Relaxed crystal structures

Na3Fe(PO4)2 (C2/m), relaxed in r2SCAN:
{"group": "C2/m", "cell": {"a": 8.467, "b": 5.354, "c": 6.976, "beta": 90.53}, "sites": [["Na", "2a", 0, 0, 0], ["Na", "4i", 0.3068, 0, 0.7708], ["Fe", "2c", 0, 0, 0.5], ["P", "4i", 0.3464, 0, 0.2782], ["O", "4i", 0.2286, 0, 0.4451], ["O", "4i", 0.2602, 0, 0.0884], ["O", "8j", 0.0452, 0.2647, 0.7068]]}

Na3Cr(PO4)2 (C2/m), relaxed in r2SCAN:
{"group": "C2/m", "cell": {"a": 8.419, "b": 5.302, "c": 6.968, "beta": 90.82}, "sites": [["Na", "2a", 0, 0, 0], ["Na", "4i", 0.3063, 0, 0.7748], ["Cr", "2c", 0, 0, 0.5], ["P", "4i", 0.3467, 0, 0.2841], ["O", "4i", 0.2297, 0, 0.4506], ["O", "4i", 0.261, 0, 0.0928], ["O", "8j", 0.0436, 0.2623, 0.7028]]}

BaAg3(PO4)2 (C2/m), relaxed in r2SCAN:
{"group": "C2/m", "cell": {"a": 9.903, "b": 5.523, "c": 7.229, "beta": 105.56}, "sites": [["Ba", "2a", 0, 0, 0], ["Ag", "4i", 0.2995, 0, 0.661], ["Ag", "2c", 0, 0, 0.5], ["P", "4i", 0.3689, 0, 0.2215], ["O", "4i", 0.248, 0, 0.3178], ["O", "4i", 0.3188, 0, 0.003], ["O", "8j", 0.0334, 0.2757, 0.7138]]}

BaAg2Cd(PO4)2 (C2/m), no spin, relaxed in r2SCAN:
{"group": "C2/m", "cell": {"a": 9.345, "b": 5.675, "c": 7.168, "beta": 93.96}, "sites": [["Ba", "2a", 0, 0, 0], ["Ag", "4i", 0.3183, 0, 0.6854], ["Cd", "2c", 0, 0, 0.5], ["P", "4i", 0.3469, 0, 0.2338], ["O", "4i", 0.2124, 0, 0.3489], ["O", "4i", 0.3061, 0, 0.0242], ["O", "8j", 0.061, 0.2792, 0.713]]}

SrAg3(PO4)2 (C2/m), relaxed in r2SCAN:
{"group": "C2/m", "cell": {"a": 10.038, "b": 5.448, "c": 7.012, "beta": 108.05}, "sites": [["Sr", "2a", 0, 0, 0], ["Ag", "4i", 0.2973, 0, 0.6338], ["Ag", "2c", 0, 0, 0.5], ["P", "4i", 0.3687, 0, 0.1991], ["O", "4i", 0.2477, 0, 0.2907], ["O", "4i", 0.3177, 0, -0.0283], ["O", "8j", 0.0336, 0.2721, 0.729]]}

Ag3Hg(PO4)2 (C2/m), relaxed in r2SCAN:
{"group": "C2/m", "cell": {"a": 9.332, "b": 5.677, "c": 6.775, "beta": 96.12}, "sites": [["Hg", "2a", 0, 0, 0], ["Ag", "4i", 0.3, 0, 0.7075], ["Ag", "2c", 0, 0, 0.5], ["P", "4i", 0.3608, 0, 0.2218], ["O", "4i", 0.2594, 0, 0.3856], ["O", "4i", 0.2669, 0, 0.0221], ["O", "8j", 0.0377, 0.2804, 0.7566]]}

Na3Cu(PO4)2 (C2/m), relaxed in r2SCAN:
{"group": "C2/m", "cell": {"a": 8.365, "b": 5.316, "c": 6.963, "beta": 90.54}, "sites": [["Na", "2a", 0, 0, 0], ["Na", "4i", 0.3038, 0, 0.7739], ["Cu", "2c", 0, 0, 0.5], ["P", "4i", 0.347, 0, 0.2853], ["O", "4i", 0.2314, 0, 0.4542], ["O", "4i", 0.2606, 0, 0.0938], ["O", "8j", 0.0431, 0.2617, 0.7068]]}

BaAg3(PO4)2 (P-1), relaxed in r2SCAN:
{"group": "P-1", "cell": {"a": 5.186, "b": 5.466, "c": 7.618, "alpha": 99.98, "beta": 89.96, "gamma": 64.78}, "sites": [["Ba", "1a", 0, 0, 0], ["Ag", "2i", 0.7054, 0.6049, 0.6528], ["Ag", "1b", 0, 0, 0.5], ["P", "2i", 0.6338, 0.7292, 0.2271], ["O", "2i", 0.8197, 0.4742, 0.3053], ["O", "2i", 0.6773, 0.6866, 0.0254], ["O", "2i", 0.3052, 0.0195, 0.6879], ["O", "2i", 0.6892, 0.1901, 0.7247]]}

RaAg3(PO4)2 (C2/m), relaxed in r2SCAN:
{"group": "C2/m", "cell": {"a": 9.898, "b": 5.536, "c": 7.383, "beta": 104.97}, "sites": [["Ra", "2a", 0, 0, 0], ["Ag", "4i", 0.2997, 0, 0.6647], ["Ag", "2c", 0, 0, 0.5], ["P", "4i", 0.3709, 0, 0.2298], ["O", "4i", 0.2497, 0, 0.3247], ["O", "4i", 0.3226, 0, 0.0162], ["O", "8j", 0.0315, 0.2765, 0.7071]]}

Ag3Pb(PO4)2 (C2/m), relaxed in r2SCAN:
{"group": "C2/m", "cell": {"a": 10.124, "b": 5.491, "c": 7.014, "beta": 108.76}, "sites": [["Pb", "2a", 0, 0, 0], ["Ag", "4i", 0.298, 0, 0.6384], ["Ag", "2c", 0, 0, 0.5], ["P", "4i", 0.3684, 0, 0.2001], ["O", "4i", 0.2506, 0, 0.2952], ["O", "4i", 0.3142, 0, -0.0276], ["O", "8j", 0.0331, 0.2743, 0.7267]]}

Na3Ag(PO4)2 (C2/m), relaxed in r2SCAN:
{"group": "C2/m", "cell": {"a": 8.653, "b": 5.489, "c": 6.984, "beta": 89.67}, "sites": [["Na", "2a", 0, 0, 0], ["Na", "4i", 0.308, 0, 0.7831], ["Ag", "2c", 0, 0, 0.5], ["P", "4i", 0.3472, 0, 0.2776], ["O", "4i", 0.2507, 0, 0.4627], ["O", "4i", 0.2474, 0, 0.1008], ["O", "8j", 0.0457, 0.2706, 0.7287]]}

K3Ag(PO4)2 (C2/m), relaxed in r2SCAN:
{"group": "C2/m", "cell": {"a": 9.262, "b": 5.535, "c": 7.778, "beta": 89.2}, "sites": [["K", "2a", 0, 0, 0], ["K", "4i", 0.3057, 0, 0.7694], ["Ag", "2c", 0, 0, 0.5], ["P", "4i", 0.3462, 0, 0.2907], ["O", "4i", 0.2352, 0, 0.4386], ["O", "4i", 0.2748, 0, 0.1155], ["O", "8j", 0.0557, 0.2707, 0.7009]]}
